Relaxed structures from a DFT study of SiH3Br adsorbed on Si-terminated tetragonal MoSi2(112)

They can include metastable forms and reference structures, such as a clean host or a free molecule. Learned potentials proposed many of the starting structures, and made any amorphous part.

A slab (BrH3Mo24Si61), relaxed in rev-vdW-DF2 with the first 48 atoms held:
89
Lattice="12.8556 0 0 -3.222 9.6417 0 0 0 25" pbc="T T F"
Si 3.178 3.18 6
Si 9.606 3.18 6
Si -0.039 6.394 6
Si 6.389 6.394 6
Si 3.172 9.608 6
Si 9.6 9.608 6
Si 5.609 2.397 6.673
Si 12.036 2.397 6.673
Si 2.392 5.611 6.673
Si 8.82 5.611 6.673
Si -0.825 8.825 6.673
Si 5.603 8.825 6.673
Mo 1.581 1.583 7.321
Mo 8.009 1.583 7.321
Mo 4.793 4.797 7.321
Mo 11.22 4.797 7.321
Mo 1.576 8.011 7.321
Mo 8.004 8.011 7.321
Si 3.982 0.769 7.968
Si 10.41 0.769 7.968
Si 0.765 3.983 7.968
Si 7.193 3.983 7.968
Si 3.977 7.197 7.968
Si 10.404 7.197 7.968
Si 3.196 3.199 8.641
Si 9.624 3.199 8.641
Si -0.02 6.413 8.641
Si 6.407 6.413 8.641
Si 3.191 9.627 8.641
Si 9.619 9.627 8.641
Mo 5.597 2.385 9.289
Mo 12.024 2.385 9.289
Mo 2.38 5.599 9.289
Mo 8.808 5.599 9.289
Mo -0.836 8.813 9.289
Mo 5.591 8.813 9.289
Si 1.57 1.571 9.937
Si 7.997 1.571 9.937
Si 4.781 4.785 9.937
Si 11.209 4.785 9.937
Si 1.564 7.999 9.937
Si 7.992 7.999 9.937
Si 4 0.787 10.609
Si 10.428 0.787 10.609
Si 0.784 4.001 10.609
Si 7.212 4.001 10.609
Si 3.995 7.215 10.609
Si 10.423 7.215 10.609
Mo 3.19 3.189 11.269
Mo 9.616 3.189 11.262
Mo -0.029 6.404 11.265
Mo 6.4 6.401 11.262
Mo 3.183 9.617 11.262
Mo 9.611 9.617 11.262
Si 2.386 5.625 11.829
Si 5.605 8.833 11.849
Si 5.61 2.399 11.854
Si 12.033 2.403 11.85
Si 8.819 5.617 11.851
Si -0.825 8.83 11.853
Si 1.59 1.568 12.723
Si 8.021 1.571 12.728
Si 4.813 4.783 12.715
Si 11.23 4.784 12.73
Si 1.585 7.999 12.735
Si 8.014 7.996 12.732
Mo 4.025 0.807 13.17
Mo 10.452 0.808 13.17
Mo 0.806 4.02 13.164
Mo 7.234 4.022 13.17
Mo -2.409 7.236 13.168
Mo 4.021 7.236 13.164
Si 3.215 3.134 13.868
Si 9.649 3.149 13.86
Si 0.006 6.359 13.867
Si 6.431 6.361 13.863
Si 3.219 9.577 13.856
Si 9.644 9.576 13.86
Si -0.592 2.298 14.325
Si 5.827 2.297 14.335
Si 2.643 5.484 14.282
Si 9.039 5.513 14.33
Si -0.611 8.726 14.333
Si 5.824 8.723 14.325
H 1.843 8.277 16.396
H 4.162 7.84 17.124
Br 2.309 5.421 17.38
Si 2.719 7.644 17.419
H 2.377 8.098 18.792

A slab (BrH3Mo24Si61), relaxed in rev-vdW-DF2 with the first 48 atoms held:
89
Lattice="12.8556 0 0 -3.222 9.6417 0 0 0 25" pbc="T T F"
Si 3.178 3.18 6
Si 9.606 3.18 6
Si -0.039 6.394 6
Si 6.389 6.394 6
Si 3.172 9.608 6
Si 9.6 9.608 6
Si 5.609 2.397 6.673
Si 12.036 2.397 6.673
Si 2.392 5.611 6.673
Si 8.82 5.611 6.673
Si -0.825 8.825 6.673
Si 5.603 8.825 6.673
Mo 1.581 1.583 7.321
Mo 8.009 1.583 7.321
Mo 4.793 4.797 7.321
Mo 11.22 4.797 7.321
Mo 1.576 8.011 7.321
Mo 8.004 8.011 7.321
Si 3.982 0.769 7.968
Si 10.41 0.769 7.968
Si 0.765 3.983 7.968
Si 7.193 3.983 7.968
Si 3.977 7.197 7.968
Si 10.404 7.197 7.968
Si 3.196 3.199 8.641
Si 9.624 3.199 8.641
Si -0.02 6.413 8.641
Si 6.407 6.413 8.641
Si 3.191 9.627 8.641
Si 9.619 9.627 8.641
Mo 5.597 2.385 9.289
Mo 12.024 2.385 9.289
Mo 2.38 5.599 9.289
Mo 8.808 5.599 9.289
Mo -0.836 8.813 9.289
Mo 5.591 8.813 9.289
Si 1.57 1.571 9.937
Si 7.997 1.571 9.937
Si 4.781 4.785 9.937
Si 11.209 4.785 9.937
Si 1.564 7.999 9.937
Si 7.992 7.999 9.937
Si 4 0.787 10.609
Si 10.428 0.787 10.609
Si 0.784 4.001 10.609
Si 7.212 4.001 10.609
Si 3.995 7.215 10.609
Si 10.423 7.215 10.609
Mo 3.188 3.19 11.265
Mo 9.616 3.187 11.262
Mo -0.028 6.403 11.262
Mo 6.399 6.403 11.262
Mo 3.185 9.617 11.269
Mo 9.611 9.617 11.262
Si 5.603 2.411 11.829
Si 8.822 5.619 11.849
Si 12.036 2.403 11.851
Si 2.392 5.616 11.853
Si -0.828 8.831 11.85
Si 5.605 8.827 11.854
Si 1.591 1.57 12.731
Si 8.03 1.57 12.716
Si 4.801 4.786 12.735
Si 11.23 4.782 12.732
Si 1.585 7.996 12.723
Si 8.015 7.999 12.728
Mo 4.022 0.806 13.164
Mo 10.451 0.808 13.17
Mo 0.808 4.022 13.168
Mo 7.237 4.022 13.164
Mo -2.409 7.236 13.17
Mo 4.02 7.235 13.17
Si 3.223 3.145 13.867
Si 9.648 3.148 13.862
Si 0.005 6.363 13.86
Si 6.435 6.364 13.855
Si 3.209 9.562 13.867
Si 9.644 9.578 13.86
Si -0.602 2.301 14.33
Si 5.859 2.27 14.283
Si 2.605 5.513 14.333
Si 9.037 5.511 14.325
Si -0.599 8.727 14.325
Si 5.82 8.726 14.335
H 5.051 5.066 16.384
H 7.362 4.634 17.139
Br 5.51 2.213 17.378
Si 5.916 4.436 17.418
H 5.557 4.892 18.787

A slab (BrH3Mo24Si61), relaxed in rev-vdW-DF2 with the first 48 atoms held:
89
Lattice="12.8556 0 0 -3.222 9.6417 0 0 0 25" pbc="T T F"
Si 3.178 3.18 6
Si 9.606 3.18 6
Si -0.039 6.394 6
Si 6.389 6.394 6
Si 3.172 9.608 6
Si 9.6 9.608 6
Si 5.609 2.397 6.673
Si 12.036 2.397 6.673
Si 2.392 5.611 6.673
Si 8.82 5.611 6.673
Si -0.825 8.825 6.673
Si 5.603 8.825 6.673
Mo 1.581 1.583 7.321
Mo 8.009 1.583 7.321
Mo 4.793 4.797 7.321
Mo 11.22 4.797 7.321
Mo 1.576 8.011 7.321
Mo 8.004 8.011 7.321
Si 3.982 0.769 7.968
Si 10.41 0.769 7.968
Si 0.765 3.983 7.968
Si 7.193 3.983 7.968
Si 3.977 7.197 7.968
Si 10.404 7.197 7.968
Si 3.196 3.199 8.641
Si 9.624 3.199 8.641
Si -0.02 6.413 8.641
Si 6.407 6.413 8.641
Si 3.191 9.627 8.641
Si 9.619 9.627 8.641
Mo 5.597 2.385 9.289
Mo 12.024 2.385 9.289
Mo 2.38 5.599 9.289
Mo 8.808 5.599 9.289
Mo -0.836 8.813 9.289
Mo 5.591 8.813 9.289
Si 1.57 1.571 9.937
Si 7.997 1.571 9.937
Si 4.781 4.785 9.937
Si 11.209 4.785 9.937
Si 1.564 7.999 9.937
Si 7.992 7.999 9.937
Si 4 0.787 10.609
Si 10.428 0.787 10.609
Si 0.784 4.001 10.609
Si 7.212 4.001 10.609
Si 3.995 7.215 10.609
Si 10.423 7.215 10.609
Mo 3.188 3.188 11.262
Mo 9.616 3.19 11.261
Mo -0.029 6.403 11.263
Mo 6.4 6.403 11.262
Mo 3.183 9.617 11.264
Mo 9.613 9.617 11.268
Si 12.034 2.408 11.833
Si 2.393 5.619 11.85
Si 5.6 8.831 11.848
Si 5.609 2.403 11.854
Si 8.819 5.616 11.854
Si -0.823 8.829 11.852
Si 1.598 1.571 12.723
Si 8.018 1.571 12.732
Si 4.802 4.784 12.731
Si 11.23 4.788 12.731
Si 1.586 7.998 12.732
Si 8.014 7.997 12.724
Mo 4.024 0.808 13.168
Mo 10.451 0.807 13.159
Mo 0.808 4.022 13.168
Mo 7.236 4.022 13.167
Mo -2.409 7.234 13.171
Mo 4.019 7.235 13.17
Si 3.221 3.152 13.861
Si 9.652 3.151 13.853
Si 0.004 6.365 13.862
Si 6.433 6.362 13.859
Si 3.216 9.581 13.863
Si 9.637 9.573 13.869
Si -0.604 2.294 14.297
Si 5.814 2.31 14.336
Si 2.601 5.518 14.326
Si 9.031 5.514 14.337
Si -0.614 8.733 14.33
Si 5.83 8.725 14.317
H 8.673 2.141 16.429
H 9.465 0.044 17.447
Br 11.565 2.267 17.43
Si 9.436 1.526 17.549
H 8.915 1.968 18.869

A slab (BrH3Mo24Si61), relaxed in rev-vdW-DF2 with the first 48 atoms held:
89
Lattice="12.8556 0 0 -3.222 9.6417 0 0 0 25" pbc="T T F"
Si 3.178 3.18 6
Si 9.606 3.18 6
Si -0.039 6.394 6
Si 6.389 6.394 6
Si 3.172 9.608 6
Si 9.6 9.608 6
Si 5.609 2.397 6.673
Si 12.036 2.397 6.673
Si 2.392 5.611 6.673
Si 8.82 5.611 6.673
Si -0.825 8.825 6.673
Si 5.603 8.825 6.673
Mo 1.581 1.583 7.321
Mo 8.009 1.583 7.321
Mo 4.793 4.797 7.321
Mo 11.22 4.797 7.321
Mo 1.576 8.011 7.321
Mo 8.004 8.011 7.321
Si 3.982 0.769 7.968
Si 10.41 0.769 7.968
Si 0.765 3.983 7.968
Si 7.193 3.983 7.968
Si 3.977 7.197 7.968
Si 10.404 7.197 7.968
Si 3.196 3.199 8.641
Si 9.624 3.199 8.641
Si -0.02 6.413 8.641
Si 6.407 6.413 8.641
Si 3.191 9.627 8.641
Si 9.619 9.627 8.641
Mo 5.597 2.385 9.289
Mo 12.024 2.385 9.289
Mo 2.38 5.599 9.289
Mo 8.808 5.599 9.289
Mo -0.836 8.813 9.289
Mo 5.591 8.813 9.289
Si 1.57 1.571 9.937
Si 7.997 1.571 9.937
Si 4.781 4.785 9.937
Si 11.209 4.785 9.937
Si 1.564 7.999 9.937
Si 7.992 7.999 9.937
Si 4 0.787 10.609
Si 10.428 0.787 10.609
Si 0.784 4.001 10.609
Si 7.212 4.001 10.609
Si 3.995 7.215 10.609
Si 10.423 7.215 10.609
Mo 3.189 3.188 11.261
Mo 9.616 3.19 11.265
Mo -0.029 6.403 11.263
Mo 6.4 6.403 11.262
Mo 3.183 9.617 11.261
Mo 9.613 9.617 11.269
Si 12.034 2.408 11.829
Si 5.6 8.831 11.85
Si 5.609 2.402 11.853
Si 2.393 5.619 11.85
Si 8.819 5.617 11.852
Si -0.823 8.828 11.854
Si 1.6 1.571 12.722
Si 8.017 1.57 12.731
Si 4.803 4.785 12.729
Si 11.229 4.787 12.732
Si 1.586 7.998 12.732
Si 8.013 7.997 12.726
Mo 4.024 0.808 13.167
Mo 10.45 0.807 13.163
Mo 0.808 4.021 13.164
Mo 7.236 4.022 13.169
Mo -2.409 7.235 13.171
Mo 4.019 7.235 13.17
Si 9.648 3.148 13.865
Si 3.223 3.154 13.855
Si 0.004 6.364 13.862
Si 6.433 6.364 13.86
Si 3.217 9.58 13.858
Si 9.638 9.574 13.868
Si -0.606 2.297 14.286
Si 5.816 2.305 14.334
Si 2.597 5.521 14.328
Si 9.033 5.515 14.331
Si -0.616 8.734 14.334
Si 5.827 8.727 14.325
H 2.06 1.847 16.415
H 1.446 4.109 17.179
Br 12.033 2.07 17.398
Si 1.361 2.651 17.452
H 1.843 2.324 18.82

A slab (BrH3Mo24Si61), relaxed in rev-vdW-DF2 with the first 48 atoms held:
89
Lattice="12.8556 0 0 -3.222 9.6417 0 0 0 25" pbc="T T F"
Si 3.178 3.18 6
Si 9.606 3.18 6
Si -0.039 6.394 6
Si 6.389 6.394 6
Si 3.172 9.608 6
Si 9.6 9.608 6
Si 5.609 2.397 6.673
Si 12.036 2.397 6.673
Si 2.392 5.611 6.673
Si 8.82 5.611 6.673
Si -0.825 8.825 6.673
Si 5.603 8.825 6.673
Mo 1.581 1.583 7.321
Mo 8.009 1.583 7.321
Mo 4.793 4.797 7.321
Mo 11.22 4.797 7.321
Mo 1.576 8.011 7.321
Mo 8.004 8.011 7.321
Si 3.982 0.769 7.968
Si 10.41 0.769 7.968
Si 0.765 3.983 7.968
Si 7.193 3.983 7.968
Si 3.977 7.197 7.968
Si 10.404 7.197 7.968
Si 3.196 3.199 8.641
Si 9.624 3.199 8.641
Si -0.02 6.413 8.641
Si 6.407 6.413 8.641
Si 3.191 9.627 8.641
Si 9.619 9.627 8.641
Mo 5.597 2.385 9.289
Mo 12.024 2.385 9.289
Mo 2.38 5.599 9.289
Mo 8.808 5.599 9.289
Mo -0.836 8.813 9.289
Mo 5.591 8.813 9.289
Si 1.57 1.571 9.937
Si 7.997 1.571 9.937
Si 4.781 4.785 9.937
Si 11.209 4.785 9.937
Si 1.564 7.999 9.937
Si 7.992 7.999 9.937
Si 4 0.787 10.609
Si 10.428 0.787 10.609
Si 0.784 4.001 10.609
Si 7.212 4.001 10.609
Si 3.995 7.215 10.609
Si 10.423 7.215 10.609
Mo 3.188 3.19 11.261
Mo 9.616 3.188 11.262
Mo -0.028 6.403 11.261
Mo 6.399 6.403 11.263
Mo 3.185 9.617 11.268
Mo 9.611 9.617 11.264
Si 5.606 2.408 11.834
Si 8.821 5.619 11.85
Si -0.828 8.831 11.848
Si 12.037 2.403 11.854
Si 2.392 5.617 11.854
Si 5.604 8.829 11.852
Si 1.59 1.571 12.733
Si 8.026 1.571 12.722
Si 4.803 4.788 12.731
Si 11.229 4.784 12.731
Si 1.586 7.997 12.725
Si 8.014 7.999 12.732
Mo 4.023 0.807 13.159
Mo 10.452 0.808 13.168
Mo 0.809 4.023 13.167
Mo 7.236 4.022 13.168
Mo -2.409 7.235 13.17
Mo 4.019 7.234 13.171
Si 3.224 3.152 13.851
Si 9.648 3.152 13.861
Si 0.005 6.363 13.859
Si 6.432 6.365 13.862
Si 3.209 9.573 13.869
Si 9.643 9.582 13.863
Si -0.615 2.312 14.336
Si 5.824 2.294 14.297
Si 2.602 5.515 14.337
Si 9.027 5.519 14.326
Si -0.599 8.726 14.318
Si 5.814 8.733 14.33
H 2.231 2.192 16.408
Br 5.116 2.297 17.428
H 2.991 0.097 17.454
Si 2.979 1.581 17.54
H 2.453 2.044 18.852
